Relaxed structures: RuAl(110) on W-ended WC(0001) (tungsten carbide structure)

The metal film is strained to fit the substrate, and the learned potential PET-MAD placed it. DFT then relaxed the substrate's upper half and the film's two nearest planes, with the rest of the film rigid.

The substrate's slab alone (30 C and 30 W atoms), relaxed in r2SCAN+rVV10:
60
Lattice="4.36 2.5173 0 -7.2667 12.5863 0 0 0 26.5689" pbc="T T F"
C 1.447 0.84 5.5
C -0.007 3.357 5.5
C 2.9 3.357 5.5
C -1.46 5.874 5.5
C 1.447 5.874 5.5
C -2.913 8.392 5.5
C -0.007 8.392 5.5
C -4.367 10.909 5.5
C -1.46 10.909 5.5
C -2.913 13.426 5.5
W 1.45 2.518 6.59
W 4.357 2.518 6.59
W -0.003 5.036 6.59
W 2.904 5.036 6.59
W -1.456 7.553 6.59
W 1.45 7.553 6.59
W -2.91 10.07 6.59
W -0.003 10.07 6.59
W -4.363 12.587 6.59
W -1.457 12.587 6.59
C 1.453 0.839 8.089
C 0 3.356 8.089
C 2.907 3.356 8.089
C -1.453 5.874 8.089
C 1.453 5.874 8.089
C -2.907 8.391 8.089
C 0 8.391 8.089
C -4.36 10.908 8.089
C -1.453 10.908 8.089
C -2.907 13.425 8.089
W 1.452 2.517 9.46
W 4.359 2.517 9.46
W -0.001 5.034 9.46
W 2.906 5.034 9.46
W -1.454 7.551 9.46
W 1.452 7.551 9.46
W -2.908 10.069 9.46
W -0.001 10.069 9.46
W -4.361 12.586 9.46
W -1.454 12.586 9.46
C 1.451 0.838 10.905
C -0.002 3.356 10.905
C 2.905 3.356 10.905
C -1.455 5.873 10.905
C 1.451 5.873 10.905
C -2.909 8.39 10.905
C -0.002 8.39 10.905
C -4.362 10.907 10.905
C -1.455 10.907 10.905
C -2.909 13.425 10.905
W 1.452 2.517 12.259
W 4.359 2.517 12.259
W -0.001 5.034 12.259
W 2.906 5.034 12.259
W -1.454 7.552 12.259
W 1.453 7.552 12.259
W -2.907 10.069 12.259
W -0.001 10.069 12.259
W -4.361 12.586 12.259
W -1.454 12.586 12.259

The strained film alone (24 Al and 24 Ru atoms), relaxed in r2SCAN+rVV10:
48
Lattice="4.36 2.5173 0 -7.2667 12.5863 0 0 0 26.5689" pbc="T T F"
Ru 0.21 0.272 14.56
Al 2.39 1.531 14.574
Al -0.275 2.79 14.574
Ru 1.905 4.048 14.56
Ru -0.759 5.307 14.56
Ru -3.423 6.565 14.56
Al 1.421 6.565 14.574
Al -1.243 7.824 14.574
Al -3.908 9.083 14.574
Ru -1.728 10.341 14.56
Ru -4.392 11.6 14.56
Al -2.212 12.859 14.574
Ru 1.057 2.16 16.684
Ru -1.607 3.418 16.684
Al 3.237 3.418 16.683
Al 0.573 4.677 16.683
Al -2.092 5.936 16.683
Ru 0.088 7.194 16.684
Ru -2.576 8.453 16.684
Ru -5.241 9.711 16.684
Al -0.396 9.711 16.683
Al -3.061 10.97 16.683
Al -5.725 12.229 16.683
Ru -3.545 13.487 16.684
Ru 0.209 0.272 18.786
Al 2.389 1.53 18.786
Al -0.275 2.789 18.786
Ru 1.905 4.048 18.786
Ru -0.76 5.306 18.786
Ru -3.424 6.565 18.786
Al 1.42 6.565 18.786
Al -1.244 7.824 18.786
Al -3.909 9.082 18.786
Ru -1.729 10.341 18.786
Ru -4.393 11.599 18.786
Al -2.213 12.858 18.786
Ru 1.057 2.16 20.891
Ru -1.607 3.418 20.891
Al 3.237 3.418 20.891
Al 0.573 4.677 20.891
Al -2.092 5.936 20.891
Ru 0.088 7.194 20.891
Ru -2.576 8.453 20.891
Ru -5.241 9.711 20.891
Al -0.396 9.711 20.891
Al -3.061 10.97 20.891
Al -5.725 12.229 20.891
Ru -3.545 13.487 20.891
